Relaxed crystal structures

Lu5Rh3 (P63/mcm), relaxed in r2SCAN:
{"group": "P6_3/mcm", "cell": {"a": 8.081, "c": 6.079}, "sites": [["Lu", "4d", "1/3", "2/3", 0], ["Lu", "6g", 0.2519, 0, 0.25], ["Rh", "6g", 0.6016, 0, 0.25]]}

Zr5Pt3 (P63/mcm), relaxed in PBE:
{"group": "P6_3/mcm", "cell": {"a": 8.279, "c": 5.411}, "sites": [["Zr", "4d", "1/3", "2/3", 0], ["Zr", "6g", 0.2463, 0, 0.25], ["Pt", "6g", 0.6045, 0, 0.25]]}

Ti3Pt3Al2 (P63/mcm), relaxed in r2SCAN:
{"group": "P6_3/mcm", "cell": {"a": 7.595, "c": 5.059}, "sites": [["Al", "4d", "1/3", "2/3", 0], ["Ti", "6g", 0.2464, 0, 0.25], ["Pt", "6g", 0.6027, 0, 0.25]]}

Ti3Pt3Al2 (P63/mcm), relaxed in PBE:
{"group": "P6_3/mcm", "cell": {"a": 7.64, "c": 5.086}, "sites": [["Al", "4d", "1/3", "2/3", 0], ["Ti", "6g", 0.2452, 0, 0.25], ["Pt", "6g", 0.6024, 0, 0.25]]}

Hf3Pt3Al2 (P63/mcm), relaxed in r2SCAN:
{"group": "P6_3/mcm", "cell": {"a": 7.883, "c": 5.214}, "sites": [["Al", "4d", "1/3", "2/3", 0], ["Hf", "6g", 0.2521, 0, 0.25], ["Pt", "6g", 0.6015, 0, 0.25]]}

Zr3Pt3Al2 (P63/mcm), relaxed in r2SCAN:
{"group": "P6_3/mcm", "cell": {"a": 7.93, "c": 5.282}, "sites": [["Al", "4d", "1/3", "2/3", 0], ["Zr", "6g", 0.2564, 0, 0.25], ["Pt", "6g", 0.6021, 0, 0.25]]}

Ti3Pt3Al2 (R-3m), relaxed in r2SCAN:
{"group": "R-3m", "cell": {"a": 4.377, "c": 22.59}, "sites": [["Ti", "3a", 0, 0, 0], ["Ti", "6c", 0, 0, 0.1234], ["Pt", "6c", 0, 0, 0.2687], ["Al", "6c", 0, 0, 0.3863], ["Pt", "3b", 0, 0, 0.5]]}

Ti3Pt3Al2 (Cmcm), relaxed in r2SCAN:
{"group": "Cmcm", "cell": {"a": 4.221, "b": 9.652, "c": 12.75}, "sites": [["Ti", "8f", 0, 0.4372, 0.0978], ["Ti", "4c", 0, 0.2234, 0.25], ["Al", "8f", 0, 0.7428, 0.0896], ["Pt", "8f", 0, 0.1047, 0.0715], ["Pt", "4c", 0, 0.9007, 0.25]]}
